Relaxed point defects in HfZrO4 (P-4m2)

Each is one defect in a periodic cell, named by the atoms that it adds and removes. Nearby atoms may have rearranged, and its site needn't be the most stable one. Unless it was free, the lattice is the bulk crystal's, which may come from another functional.

N in place of one O atom (Hf10NO39Zr10, charge +3, atomic moments summing to 1.6 μB), loosely relaxed in r2SCAN:
60
Lattice="3.5889 7.1778 -5.2154 3.5889 7.1778 5.2154 7.1778 -3.5889 -5.2154" pbc="T T T"
O 9.269 3.642 -8.855
Zr 8.991 1.758 -7.804
Zr 8.9 5.368 -7.718
O 10.768 5.38 -6.857
O 7.184 1.847 -6.69
O 7.116 5.407 -6.701
O 8.963 0.048 -6.245
O 8.933 3.652 -6.215
O 8.952 7.163 -6.243
N 7.18 -1.795 -5.599
Hf 7.153 7.292 -5.262
Hf 7.197 0.386 -5.171
Hf 10.741 3.588 -5.21
Hf 7.147 3.744 -5.183
Hf 10.796 7.177 -5.208
O 10.774 5.382 -4.207
O 7.194 2.002 -4.065
O 3.578 5.175 -4.066
O 7.113 5.523 -4.118
O 7.088 9.008 -4.129
O 10.884 9.007 -4.118
O 5.686 -0.082 -3.663
O 5.086 7.258 -3.667
O 8.985 7.253 -3.707
O 8.682 -0.056 -3.64
O 5.385 3.588 -3.613
O 8.965 3.661 -3.644
Zr 8.803 5.462 -2.719
Zr 5.459 1.769 -2.573
Zr 8.957 1.829 -2.591
Zr 5.31 5.409 -2.576
Zr 9.008 8.999 -2.593
Zr 5.46 8.986 -2.503
O 10.77 5.384 -1.655
O 3.618 1.787 -1.517
O 7.193 1.753 -1.473
O 3.579 5.423 -1.474
O 7.148 5.385 -1.517
O 7.242 8.945 -1.487
O 7.173 12.506 -1.476
O 1.749 0.025 -1.066
O 9.02 7.147 -1.063
O 8.985 3.545 -1.031
O 5.384 3.585 -1.005
O 5.409 7.19 -1.031
O 5.426 10.7 -0.999
O 8.974 10.767 -1.004
Hf 3.585 3.605 -0.007
Hf 7.184 3.571 -0.008
Hf 7.204 7.061 -0.045
Hf 7.211 10.61 0.032
Hf 7.16 13.968 0.042
O 3.478 5.347 1.097
O 7.276 5.344 1.086
O 7.248 8.831 1.096
O 5.378 7.097 1.504
O 5.386 3.588 1.553
O 5.396 10.694 1.573
Zr 5.555 8.887 2.491
Zr 5.351 5.353 2.623

Bi in place of one Hf atom (BiHf9O40Zr10, charge +1), relaxed in r2SCAN:
60
Lattice="3.5889 7.1778 -5.2154 3.5889 7.1778 5.2154 7.1778 -3.5889 -5.2154" pbc="T T T"
Zr 8.962 1.778 -7.81
Zr 8.96 5.389 -7.8
O 7.173 5.414 -6.76
O 10.77 5.378 -6.795
O 8.974 0.006 -6.255
O 8.964 3.592 -6.221
O 8.993 7.184 -6.241
Hf 7.167 0.053 -5.249
Hf 7.18 3.609 -5.207
Hf 7.236 7.189 -5.182
Hf 10.79 7.174 -5.235
O 7.178 -1.785 -4.188
O 7.175 1.814 -4.196
O 3.594 5.364 -4.187
O 7.186 5.379 -4.182
O 10.769 5.395 -4.216
O 10.766 8.946 -4.188
O 7.181 8.992 -4.19
O 5.415 -0.01 -3.659
O 8.934 -0.01 -3.677
O 5.357 3.59 -3.658
O 8.932 7.183 -3.667
O 9.012 10.757 -3.667
O 8.982 3.588 -3.641
O 5.422 7.175 -3.622
O 12.525 10.761 -3.624
Zr 5.384 1.788 -2.613
Zr 8.961 1.775 -2.637
Zr 5.399 5.37 -2.586
Zr 8.96 5.392 -2.627
Zr 5.396 8.98 -2.596
Zr 8.972 8.969 -2.609
O 3.586 1.772 -1.564
O 7.182 1.821 -1.563
O 3.588 5.392 -1.58
O 10.766 5.415 -1.598
O 10.761 8.937 -1.552
O 7.186 9.01 -1.553
O 7.185 5.359 -1.545
O 1.817 0.003 -1.033
O 5.365 3.586 -1.024
O 8.952 3.589 -1.034
O 5.395 7.178 -1.004
O 8.956 7.182 -1.032
O 5.386 10.764 -1.039
O 8.993 10.766 -1.031
Hf 3.57 3.585 -0.016
Hf 7.122 3.569 0.033
Hf 3.591 7.175 0
Hf 7.178 7.15 0.006
Hf 7.192 10.705 -0.035
O 3.587 5.367 1
O 7.173 5.381 1.033
O 7.188 8.946 1.019
O 5.422 10.769 1.539
O 5.373 7.172 1.574
Zr 5.398 5.368 2.59
Zr 5.395 8.983 2.58
O 3.591 5.358 3.619
Bi 3.591 7.173 5.207

Bi in place of one Hf atom (BiHf9O40Zr10, atomic moments summing to 0.9 μB), loosely relaxed in r2SCAN:
60
Lattice="3.5889 7.1778 -5.2154 3.5889 7.1778 5.2154 7.1778 -3.5889 -5.2154" pbc="T T T"
Zr 8.983 1.784 -7.803
Zr 8.957 5.398 -7.807
O 7.182 1.792 -6.782
O 7.173 5.305 -6.782
O 10.751 5.392 -6.773
O 8.982 0.03 -6.232
O 8.988 3.56 -6.229
O 8.948 7.154 -6.239
Hf 7.178 0.032 -5.263
Hf 7.185 3.579 -5.227
Hf 7.214 7.176 -5.172
Hf 10.762 7.168 -5.212
O 7.202 1.767 -4.197
O 7.21 5.371 -4.205
O 10.74 5.367 -4.208
O 7.22 8.972 -4.207
O 10.728 8.967 -4.206
O 7.177 -1.691 -4.119
O 3.593 5.276 -4.12
O 8.966 3.57 -3.664
O 8.971 7.173 -3.654
O 12.486 7.182 -3.655
O 5.308 0.009 -3.648
O 5.458 3.575 -3.649
O 5.458 7.175 -3.626
O 12.487 10.765 -3.626
Zr 5.384 1.792 -2.612
Zr 8.954 1.774 -2.63
Zr 5.401 5.363 -2.59
Zr 8.965 5.372 -2.634
Zr 5.374 8.978 -2.587
Zr 8.973 8.969 -2.609
O 7.166 1.719 -1.572
O 3.602 1.87 -1.572
O 3.606 5.374 -1.558
O 7.185 5.463 -1.569
O 10.769 5.454 -1.595
O 7.176 8.973 -1.568
O 7.178 12.488 -1.595
O 1.901 0.002 -1.102
O 8.868 3.586 -1.103
O 5.411 3.612 -1.023
O 5.37 7.207 -1.012
O 8.973 7.219 -1.014
O 5.376 10.736 -1.017
O 8.975 10.725 -1.014
Hf 3.597 3.593 0.004
Hf 7.146 3.584 0.044
Hf 3.59 7.175 -0.004
Hf 7.173 7.182 -0.011
Hf 7.18 10.729 -0.048
O 3.62 5.395 1.007
O 7.148 5.39 1.01
O 7.157 8.995 1.018
O 1.872 3.581 1.561
O 5.387 3.588 1.562
O 5.392 7.192 1.553
Zr 5.393 5.389 2.58
Zr 5.403 8.988 2.584
Bi 3.588 7.177 5.215

Bi in place of one Hf atom (BiHf23O96Zr24, charge -1), relaxed in r2SCAN:
144
Lattice="0 -7.1778 -10.4308 7.1778 10.7667 0 7.1778 -10.7667 0" pbc="T T T"
Hf 7.178 -10.795 -10.418
Hf 3.629 -7.176 -10.401
Hf 7.177 -7.173 -10.425
Hf 10.725 -7.177 -10.401
Hf 7.177 -3.56 -10.395
O 7.18 -12.609 -9.418
O 3.667 -8.965 -9.438
O 7.178 -8.989 -9.444
O 10.683 -8.965 -9.438
O 3.672 -5.39 -9.433
O 7.176 -5.367 -9.423
O 10.687 -5.39 -9.433
O 3.588 -1.795 -9.437
O 10.766 -1.795 -9.436
O 7.175 -1.744 -9.393
O 7.178 -15.979 -9.261
O 7.176 1.625 -9.257
O 5.409 -10.789 -8.872
O 8.948 -10.789 -8.872
O 5.445 -7.177 -8.854
O 8.909 -7.176 -8.854
O 1.904 -7.177 -8.823
O 12.45 -7.178 -8.823
O 1.927 -3.597 -8.837
O 5.408 -3.567 -8.844
O 8.943 -3.567 -8.843
O 12.433 -3.597 -8.839
O 5.249 0.007 -8.83
O 9.101 0.007 -8.831
Zr 5.373 -12.575 -7.835
Zr 8.982 -12.575 -7.835
Zr 5.386 -8.988 -7.842
Zr 8.967 -8.988 -7.842
Zr 1.782 -5.37 -7.792
Zr 5.388 -5.373 -7.829
Zr 8.966 -5.373 -7.828
Zr 12.575 -5.37 -7.793
Zr 5.377 -1.776 -7.82
Zr 8.979 -1.777 -7.821
Zr 5.398 1.782 -7.791
Zr 8.954 1.783 -7.792
O 7.178 -12.58 -6.808
O 3.6 -8.98 -6.791
O 7.176 -8.982 -6.807
O 10.752 -8.981 -6.789
O 3.601 -5.377 -6.784
O 7.177 -5.369 -6.787
O 10.755 -5.379 -6.785
O 3.587 -1.794 -6.78
O 7.177 -1.779 -6.784
O 10.768 -1.795 -6.78
O 7.176 1.834 -6.716
O 7.179 5.338 -6.721
O 5.384 -10.773 -6.262
O 8.971 -10.773 -6.262
O 5.385 -7.177 -6.234
O 8.967 -7.179 -6.233
O 1.786 -3.608 -6.219
O 5.381 -3.583 -6.222
O 8.973 -3.584 -6.222
O 12.569 -3.608 -6.22
O 5.391 0.018 -6.213
O 8.964 0.017 -6.215
O 5.372 3.585 -6.196
O 8.982 3.59 -6.197
Hf 7.177 -10.77 -5.238
Hf 3.602 -7.176 -5.214
Hf 7.176 -7.18 -5.221
Hf 10.752 -7.176 -5.215
Hf 3.589 -3.594 -5.212
Hf 7.177 -3.595 -5.224
Hf 10.766 -3.595 -5.213
Hf 3.571 0.002 -5.235
Hf 7.178 0.005 -5.188
Hf 10.783 0.003 -5.236
Hf 7.177 3.596 -5.194
Hf 7.177 7.173 -5.194
O 7.18 -12.565 -4.227
O 7.173 -8.972 -4.236
O 3.589 -5.385 -4.209
O 7.177 -5.385 -4.213
O 10.766 -5.386 -4.209
O 3.582 -1.784 -4.212
O 7.178 -1.801 -4.206
O 10.772 -1.785 -4.212
O 3.582 1.785 -4.21
O 7.176 1.795 -4.169
O 10.772 1.785 -4.212
O 7.177 5.391 -4.165
O 5.374 -7.174 -3.651
O 8.978 -7.178 -3.651
O 5.381 -3.59 -3.652
O 8.975 -3.592 -3.652
O 1.77 -0.001 -3.708
O 12.583 0.002 -3.708
O 1.808 -3.592 -3.641
O 12.549 -3.59 -3.641
O 5.388 0 -3.635
O 8.966 0.001 -3.635
O 5.388 3.59 -3.628
O 8.965 3.59 -3.629
Zr 5.351 -8.983 -2.632
Zr 9.002 -8.986 -2.631
Zr 5.381 -5.385 -2.606
Zr 8.976 -5.387 -2.606
Zr 1.824 -1.78 -2.628
Zr 5.394 -1.805 -2.612
Zr 8.962 -1.805 -2.614
Zr 12.53 -1.778 -2.628
Zr 5.399 1.8 -2.601
Zr 8.954 1.801 -2.601
Zr 5.387 5.385 -2.59
Zr 8.966 5.385 -2.589
O 7.177 -8.891 -1.619
O 3.589 -5.383 -1.579
O 7.179 -5.413 -1.59
O 10.766 -5.383 -1.581
O 3.619 -1.923 -1.597
O 10.737 -1.918 -1.597
O 7.178 -1.774 -1.572
O 3.616 1.919 -1.595
O 10.736 1.925 -1.595
O 7.176 5.413 -1.557
O 7.177 8.89 -1.614
O 7.176 1.776 -1.545
O 1.989 -0.002 -1.163
O 12.365 0.003 -1.163
O 5.381 -7.151 -0.999
O 8.974 -7.157 -0.999
O 5.416 -3.633 -1.014
O 8.939 -3.631 -1.015
O 5.369 -0.001 -1.019
O 8.985 0.002 -1.019
O 5.416 3.632 -0.992
O 8.937 3.634 -0.991
O 5.38 7.158 -0.991
O 8.973 7.153 -0.99
Bi 7.177 -10.766 -0.008
Hf 7.177 -7.171 -0.044
Hf 3.599 -3.589 -0.007
Hf 10.755 -3.589 -0.006
Hf 3.592 3.587 -0.004
Hf 10.762 3.586 -0.004
Hf 7.177 7.168 -0.033

Y in place of one Zr atom (Hf10O40YZr9, atomic moments summing to 0.9 μB), loosely relaxed in r2SCAN:
60
Lattice="3.5889 7.1778 -5.2154 3.5889 7.1778 5.2154 7.1778 -3.5889 -5.2154" pbc="T T T"
O 8.935 3.626 -8.839
Zr 8.933 1.801 -7.849
Zr 8.939 5.413 -7.844
O 7.207 5.409 -6.755
O 7.15 1.753 -6.74
O 10.674 5.405 -6.725
O 8.953 3.501 -6.239
O 8.962 7.27 -6.22
Hf 7.193 0.05 -5.194
Hf 7.191 3.594 -5.215
Hf 7.18 7.146 -5.207
Hf 10.79 7.315 -5.247
O 10.741 5.366 -4.554
O 7.146 -1.791 -4.264
O 7.127 1.834 -4.17
O 3.468 5.371 -4.2
O 7.282 5.359 -4.176
O 7.241 8.938 -4.169
O 10.802 9.032 -4.176
O 8.966 0.09 -3.75
O 5.373 7.052 -3.762
O 9.072 3.556 -3.656
O 12.438 7.147 -3.661
O 5.37 0.032 -3.632
O 5.348 3.619 -3.637
O 9.086 7.16 -3.627
O 9.031 10.754 -3.599
Zr 5.401 1.822 -2.571
Zr 9.005 1.779 -2.599
Zr 5.356 5.39 -2.598
Zr 8.909 5.356 -2.576
Y 5.418 8.955 -2.617
Zr 8.987 8.952 -2.603
O 10.783 5.28 -1.767
O 7.206 1.789 -1.553
O 7.139 5.333 -1.553
O 3.567 5.355 -1.556
O 3.597 1.832 -1.522
O 7.302 8.952 -1.438
O 1.839 0.016 -1.053
O 1.775 3.55 -1.048
O 5.382 3.554 -0.979
O 8.96 3.62 -0.992
O 8.984 7.048 -0.986
O 5.392 7.121 -1.035
O 5.427 10.82 -1.031
O 8.993 10.855 -0.991
Hf 3.557 3.527 0
Hf 7.175 3.651 0.026
Hf 3.591 7.014 -0.032
Hf 7.184 7.233 0.001
Hf 7.202 10.759 0.005
O 3.68 5.31 1.037
O 7.149 5.435 1.039
O 7.159 8.994 1.083
O 5.325 7.207 1.536
Zr 5.395 5.398 2.601
Zr 5.461 8.974 2.62
O 3.61 5.448 3.654
Hf 3.616 7.16 5.181

Y in place of one Zr atom (Hf24O96YZr23, charge -1), relaxed in r2SCAN:
144
Lattice="0 -7.1778 -10.4308 7.1778 10.7667 0 7.1778 -10.7667 0" pbc="T T T"
Hf 3.592 -10.767 -10.429
Hf 7.172 -3.585 -10.423
Hf 10.771 -3.585 -10.424
Hf 7.173 -0.001 -10.429
O 7.13 -16.15 -9.434
O 7.131 -12.552 -9.433
O 3.635 -8.98 -9.433
O 7.182 -8.976 -9.428
O 10.763 -8.976 -9.429
O 3.636 -5.383 -9.434
O 7.196 -5.384 -9.428
O 10.747 -5.382 -9.428
O 3.636 -1.788 -9.434
O 7.18 -1.789 -9.415
O 10.761 -1.789 -9.414
O 7.129 1.789 -9.433
O 1.794 -7.27 -8.966
O 1.795 -3.497 -8.968
O 5.383 -10.766 -8.855
O 8.973 -10.779 -8.872
O 8.972 -7.18 -8.856
O 5.382 0.001 -8.855
O 8.97 0.014 -8.862
O 5.404 -7.175 -8.848
O 12.538 -7.172 -8.848
O 5.404 -3.593 -8.847
O 8.971 -3.584 -8.848
O 12.54 -3.59 -8.847
Zr 5.379 -12.559 -7.82
Zr 8.973 -12.57 -7.834
Zr 5.384 -8.972 -7.823
Zr 8.972 -8.981 -7.833
Y 1.794 -5.383 -7.822
Zr 5.38 -5.385 -7.816
Zr 8.971 -5.384 -7.825
Zr 12.562 -5.381 -7.816
Zr 5.386 -1.794 -7.822
Zr 8.971 -1.784 -7.822
Zr 5.38 1.797 -7.825
Zr 8.97 1.807 -7.829
O 7.18 -12.549 -6.801
O 3.586 -8.983 -6.799
O 7.188 -8.989 -6.796
O 10.755 -8.989 -6.796
O 7.175 -5.384 -6.785
O 10.768 -5.382 -6.785
O 3.588 -1.783 -6.801
O 7.187 -1.777 -6.787
O 10.755 -1.777 -6.788
O 7.177 1.784 -6.798
O 3.687 -5.386 -6.681
O 7.078 5.385 -6.681
O 5.382 -10.766 -6.222
O 8.972 -10.767 -6.232
O 5.398 -7.228 -6.214
O 8.971 -7.181 -6.235
O 8.972 -3.586 -6.222
O 1.794 -3.546 -6.214
O 5.399 -3.54 -6.215
O 12.544 -3.538 -6.214
O 5.383 0.001 -6.222
O 8.971 0.002 -6.216
O 5.366 3.541 -6.215
O 8.971 3.547 -6.21
Hf 7.181 -10.776 -5.226
Hf 3.595 -7.155 -5.215
Hf 7.184 -7.182 -5.217
Hf 10.758 -7.182 -5.216
Hf 3.597 -3.61 -5.218
Hf 7.182 -3.58 -5.211
Hf 10.762 -3.58 -5.211
Hf 3.585 -0.008 -5.226
Hf 7.178 0.01 -5.217
Hf 10.765 0.011 -5.218
Hf 7.167 3.609 -5.216
Hf 7.17 7.153 -5.217
O 7.171 -12.568 -4.213
O 7.181 -8.977 -4.212
O 3.584 -5.382 -4.158
O 7.182 -5.382 -4.21
O 10.761 -5.383 -4.21
O 3.594 -1.8 -4.213
O 7.181 -1.787 -4.205
O 10.762 -1.786 -4.205
O 3.584 1.789 -4.212
O 7.175 1.802 -4.208
O 10.768 1.802 -4.209
O 7.181 5.381 -4.158
O 8.971 -7.179 -3.664
O 1.793 -0.009 -3.667
O 5.392 -7.174 -3.637
O 1.793 -3.594 -3.639
O 5.39 -3.591 -3.637
O 8.972 -3.582 -3.642
O 12.552 -3.592 -3.637
O 5.381 0.002 -3.64
O 8.972 0.009 -3.638
O 12.562 0.002 -3.639
O 5.373 3.592 -3.636
O 8.972 3.594 -3.632
Zr 5.383 -8.972 -2.607
Zr 8.971 -8.979 -2.623
Zr 5.38 -5.384 -2.598
Zr 8.971 -5.387 -2.62
Zr 1.794 -1.794 -2.622
Zr 5.381 -1.79 -2.61
Zr 8.972 -1.787 -2.605
Zr 12.563 -1.791 -2.611
Zr 5.383 1.794 -2.606
Zr 8.972 1.801 -2.606
Zr 5.385 5.382 -2.598
Zr 8.971 5.385 -2.591
O 7.178 -8.973 -1.583
O 3.592 -5.383 -1.552
O 7.183 -5.381 -1.577
O 10.76 -5.382 -1.578
O 3.584 -1.796 -1.581
O 7.176 -1.793 -1.577
O 10.768 -1.793 -1.577
O 3.587 1.795 -1.583
O 7.176 1.797 -1.573
O 10.767 1.796 -1.573
O 7.174 5.384 -1.552
O 7.182 8.97 -1.581
O 8.969 -7.188 -1.06
O 1.796 0.011 -1.059
O 5.385 -7.175 -1.004
O 5.383 -3.587 -1.012
O 8.972 -3.586 -1.013
O 5.38 -0.002 -1.007
O 8.972 -0.001 -1.006
O 12.563 -0.002 -1.007
O 5.38 3.59 -1.004
O 8.971 3.59 -1.001
O 5.382 7.179 -1.012
O 8.972 7.178 -1.007
Hf 7.197 -7.173 0.001
Hf 7.176 -3.589 -0.004
Hf 10.768 -3.59 -0.004
Hf 0.021 -0.003 -0.004
Hf 3.569 -0.005 -0.001
Hf 7.174 0 0.001
Hf 10.77 0.001 0.001
Hf 3.565 3.592 -0.003

Y in place of one Zr atom (Hf24O96YZr23, charge +1), relaxed in r2SCAN:
144
Lattice="0 -7.1778 -10.4308 7.1778 10.7667 0 7.1778 -10.7667 0" pbc="T T T"
Hf 10.805 -10.786 -10.429
Hf 3.603 -10.746 -10.418
Hf 7.204 -10.739 -10.405
Hf 7.201 -7.193 -10.408
Hf 10.781 -3.54 -10.426
O 7.111 -16.152 -9.481
O 7.193 -1.784 -9.468
O 7.109 -12.555 -9.404
O 3.678 -8.969 -9.408
O 7.201 -8.984 -9.397
O 10.703 -9.011 -9.413
O 3.701 -5.388 -9.434
O 7.209 -5.377 -9.403
O 10.693 -5.387 -9.405
O 3.672 -1.797 -9.422
O 10.713 -1.754 -9.406
O 7.116 1.775 -9.402
O 1.799 -7.271 -9.021
O 1.804 -3.503 -9.024
O 8.952 -10.818 -8.854
O 12.424 -7.2 -8.897
O 5.441 -3.587 -8.852
O 12.422 -3.574 -8.892
O 5.367 0.014 -8.852
O 8.971 0.047 -8.851
O 5.383 -10.778 -8.834
O 5.454 -7.18 -8.833
O 8.949 -7.187 -8.843
O 8.961 -3.577 -8.84
O 14.268 -5.385 -8.006
Y 2.063 -5.386 -7.853
Zr 5.453 -5.379 -7.861
Zr 8.88 -5.383 -7.856
Zr 12.223 -5.385 -7.891
Zr 5.399 -12.573 -7.841
Zr 8.958 -12.6 -7.835
Zr 5.376 -8.978 -7.784
Zr 8.992 -8.994 -7.807
Zr 5.369 -1.789 -7.807
Zr 9.01 -1.773 -7.809
Zr 5.39 1.799 -7.845
Zr 8.961 1.828 -7.83
O 7.195 -9.066 -6.774
O 3.55 -8.916 -6.775
O 10.813 -8.879 -6.776
O 3.55 -1.863 -6.791
O 10.816 -1.896 -6.771
O 7.195 -1.696 -6.818
O 7.175 -12.574 -6.744
O 7.163 -5.385 -6.722
O 10.6 -5.385 -6.709
O 7.171 1.794 -6.746
O 3.832 -5.379 -6.63
O 12.63 -3.778 -6.257
O 5.453 3.772 -6.259
O 5.363 -10.749 -6.204
O 9.014 -10.742 -6.228
O 5.428 -7.317 -6.186
O 8.946 -7.25 -6.224
O 1.757 -3.679 -6.246
O 5.431 -3.452 -6.201
O 8.948 -3.519 -6.206
O 5.358 -0.023 -6.22
O 9.018 -0.034 -6.205
O 8.936 3.67 -6.242
Hf 7.185 -0.072 -5.262
Hf 7.194 -10.687 -5.243
Hf 3.606 -7.17 -5.221
Hf 7.195 -7.171 -5.183
Hf 10.777 -7.18 -5.242
Hf 3.605 -3.611 -5.23
Hf 7.187 -3.591 -5.193
Hf 10.784 -3.581 -5.234
Hf 3.592 -0.006 -5.167
Hf 7.185 -14.231 -5.146
Hf 10.778 0.022 -5.15
Hf 7.187 3.453 -5.142
O 7.203 5.378 -4.486
O 7.194 -12.455 -4.157
O 7.212 -5.372 -4.169
O 10.857 -5.381 -4.19
O 3.556 -1.824 -4.197
O 7.198 -1.808 -4.176
O 10.858 -1.809 -4.194
O 7.19 1.672 -4.156
O 3.648 1.816 -4.204
O 10.748 1.828 -4.179
O 7.21 -8.95 -4.145
O 3.52 -5.39 -4.147
O 9.039 -7.16 -3.681
O 1.864 0.033 -3.667
O 5.49 3.555 -3.651
O 5.378 -7.157 -3.632
O 1.721 -3.572 -3.644
O 5.359 -3.613 -3.638
O 9.052 -3.585 -3.645
O 12.671 -3.561 -3.649
O 5.341 -0.046 -3.628
O 9.06 -0.033 -3.617
O 12.544 0.054 -3.622
O 8.887 3.556 -3.632
Zr 5.396 5.382 -2.661
Zr 9.013 -8.952 -2.611
Zr 5.407 -8.944 -2.558
Zr 5.393 -5.389 -2.574
Zr 9.029 -5.379 -2.627
Zr 1.837 -1.77 -2.635
Zr 5.406 -1.821 -2.594
Zr 8.997 -1.805 -2.582
Zr 12.576 -1.754 -2.607
Zr 5.417 1.756 -2.596
Zr 8.993 1.768 -2.576
Zr 9.011 5.374 -2.636
O 7.192 5.415 -1.666
O 7.225 -5.435 -1.56
O 10.816 -5.376 -1.572
O 3.616 -1.8 -1.556
O 10.786 -1.763 -1.552
O 3.622 1.785 -1.57
O 7.221 -8.946 -1.492
O 3.595 -5.405 -1.546
O 7.199 -1.836 -1.548
O 7.196 1.788 -1.538
O 10.791 1.794 -1.54
O 7.22 9.02 -1.55
O 9.036 -7.166 -1.1
O 1.841 0.004 -1.096
O 5.403 -7.155 -1.013
O 5.407 -3.626 -0.998
O 8.996 -3.614 -1.006
O 5.42 -0.021 -1.003
O 8.976 -0.01 -1
O 12.593 -0.007 -1.019
O 5.414 3.599 -1.027
O 8.98 3.598 -1.01
O 5.407 7.214 -1.022
O 8.995 7.19 -1.013
Hf 7.26 -7.063 -0.087
Hf 0.079 -0.126 -0.078
Hf 3.61 -0.025 -0.023
Hf 10.796 -0.048 -0.003
Hf 3.623 3.61 -0.024
Hf 7.194 3.592 -0.016
Hf 7.199 7.16 -0.019

Fe in place of one Hf atom (FeHf9O40Zr10, charge +2, atomic moments summing to 1.9 μB), relaxed in r2SCAN:
60
Lattice="3.5889 7.1778 -5.2154 3.5889 7.1778 5.2154 7.1778 -3.5889 -5.2154" pbc="T T T"
Zr 8.948 1.853 -7.773
Zr 8.83 5.395 -7.744
O 10.722 5.198 -6.909
O 7.165 1.68 -6.709
O 7.052 5.659 -6.695
O 12.475 7.078 -6.302
O 9.034 7.258 -6.306
O 8.88 3.608 -6.151
Hf 7.168 0.038 -5.333
Hf 10.757 7.234 -5.275
Hf 7.119 3.577 -5.166
Hf 7.219 7.185 -5.103
O 7.213 -2.166 -4.332
O 10.792 5.474 -4.285
O 3.566 5.754 -4.328
O 7.098 1.854 -4.131
O 7.277 5.293 -4.135
O 10.75 8.881 -4.128
O 7.197 9.059 -4.13
O 5.558 -0.104 -3.715
O 8.695 -0.127 -3.742
O 5.21 3.687 -3.715
O 8.861 7.188 -3.727
O 9.159 3.541 -3.527
O 5.762 7.136 -3.522
O 12.188 10.805 -3.524
Zr 8.96 1.648 -2.691
Zr 9.032 5.405 -2.662
Zr 5.385 1.791 -2.611
Zr 5.408 8.911 -2.559
Zr 8.972 8.97 -2.611
Zr 5.526 5.368 -2.531
O 3.635 5.562 -1.691
O 10.807 5.759 -1.699
O 7.138 12.188 -1.694
O 3.488 1.619 -1.507
O 7.28 1.966 -1.506
O 7.304 5.102 -1.48
O 7.19 9.083 -1.496
O 5.324 3.504 -1.091
O 1.882 3.685 -1.087
O 8.884 7.195 -1.092
O 9.062 10.748 -1.094
O 1.428 -0.027 -0.889
O 9.343 3.621 -0.89
O 5.477 7.154 -0.937
Hf 3.6 3.53 -0.058
Hf 7.188 10.723 -0.119
Hf 3.59 7.176 -0.003
Hf 7.138 3.577 0.112
Hf 7.236 7.187 0.052
O 3.57 5.289 0.933
O 7.081 5.468 1.081
O 7.261 8.91 1.085
O 5.497 3.574 1.488
O 5.664 10.892 1.474
O 5.202 7.221 1.688
Zr 5.397 9.114 2.523
Zr 5.324 5.355 2.553
Fe 3.591 7.176 5.212

Fe in place of one Hf atom (FeHf9O40Zr10, charge +4), loosely relaxed in r2SCAN:
60
Lattice="3.5889 7.1778 -5.2154 3.5889 7.1778 5.2154 7.1778 -3.5889 -5.2154" pbc="T T T"
O 10.565 4.307 -9.601
O 9.493 3.94 -8.86
Zr 8.987 1.728 -7.751
Zr 8.879 5.585 -7.524
O 10.786 5.292 -6.792
O 7.073 5.626 -6.578
O 8.851 3.648 -6.303
O 12.542 7.206 -6.284
O 9.039 7.246 -6.22
Hf 7.143 0.153 -5.347
Hf 10.749 3.587 -5.243
Hf 10.843 7.275 -5.181
Hf 7.16 3.702 -5.135
Hf 7.132 7.26 -5.082
O 3.548 5.451 -4.409
O 7.134 1.916 -4.168
O 10.795 5.447 -4.196
O 7.25 5.418 -4.051
O 7.173 9.081 -4.077
O 11.065 9.095 -4.142
O 8.599 -0.173 -3.746
O 5.626 -0.103 -3.696
O 5.255 3.68 -3.682
O 9.005 7.292 -3.703
O 9.054 3.618 -3.627
O 5.612 7.215 -3.556
Zr 8.883 1.72 -2.732
Zr 9.054 5.486 -2.654
Zr 5.353 1.812 -2.628
Zr 8.941 9.028 -2.562
Zr 5.507 5.44 -2.532
Zr 5.449 8.97 -2.497
O 3.633 5.611 -1.684
O 3.492 1.633 -1.477
O 7.165 1.918 -1.534
O 10.779 5.656 -1.522
O 10.754 8.87 -1.538
O 7.196 9.109 -1.474
O 7.281 5.207 -1.423
O 5.283 3.567 -1.103
O 1.876 3.734 -1.102
O 8.865 7.234 -1.071
O 9.044 10.785 -1.066
O 9.144 3.413 -0.994
O 1.517 -0.087 -0.94
O 5.494 7.144 -0.934
Fe 7.098 13.803 -0.396
Hf 3.573 3.545 -0.018
Hf 7.029 3.585 -0.048
Hf 7.212 10.616 -0.009
Hf 7.235 7.051 0.11
O 3.454 5.302 0.945
O 7.294 8.851 1.089
O 7.289 5.295 1.218
O 5.46 3.585 1.455
O 5.564 10.746 1.526
O 5.329 7.136 1.611
Zr 5.425 5.349 2.603
Zr 5.331 8.978 2.607
O 3.572 5.261 3.527

Fe in place of one Hf atom (FeHf9O40Zr10, charge -4), loosely relaxed in r2SCAN:
60
Lattice="3.5889 7.1778 -5.2154 3.5889 7.1778 5.2154 7.1778 -3.5889 -5.2154" pbc="T T T"
Fe 10.763 3.587 -9.13
Zr 9.11 1.856 -7.834
Zr 9.039 5.311 -7.806
O 7.13 5.144 -6.873
O 7.26 1.861 -6.849
O 10.742 5.513 -6.642
O 9.026 3.577 -6.305
O 8.891 7.123 -6.204
O 12.529 7.163 -6.227
Hf 7.253 -0.077 -5.298
Hf 7.174 3.512 -5.255
Hf 7.071 7.145 -5.319
Hf 10.69 7.186 -5.162
O 7.326 5.379 -4.323
O 7.324 8.875 -4.298
O 10.625 9.047 -4.297
O 7.176 1.671 -4.234
O 10.735 5.304 -4.188
O 7.118 -1.684 -4.067
O 3.641 5.271 -4.076
O 8.943 3.492 -3.795
O 5.525 7.164 -3.805
O 12.412 10.771 -3.792
O 12.421 7.219 -3.671
O 5.097 -0.029 -3.567
O 5.631 3.599 -3.589
O 8.785 10.776 -3.554
O 9.165 7.144 -3.545
Zr 5.387 1.788 -2.653
Zr 8.987 5.253 -2.69
Zr 9.009 1.752 -2.601
Zr 5.326 5.445 -2.607
Zr 5.254 8.896 -2.619
Zr 8.976 8.96 -2.594
O 7.227 5.591 -1.658
O 7.156 1.609 -1.628
O 3.615 1.943 -1.624
O 10.743 5.595 -1.64
O 7.105 8.873 -1.639
O 7.212 12.327 -1.644
O 3.628 5.234 -1.434
O 1.925 0.01 -1.315
O 8.847 3.552 -1.305
O 5.337 7.171 -1.099
O 1.844 3.584 -1.017
O 5.473 3.601 -1.003
O 9.011 7.379 -0.895
O 8.941 10.536 -0.907
Hf 7.285 3.604 -0.096
Hf 3.596 7.166 -0.053
Hf 7.123 10.83 -0.078
Hf 3.678 3.559 0.048
Hf 7.187 7.236 -0.039
O 7.007 5.369 0.885
O 3.62 5.439 1.025
O 7.163 9.077 0.978
O 5.402 7.253 1.413
O 1.932 3.53 1.539
Zr 5.377 5.493 2.517
Zr 5.355 8.991 2.609
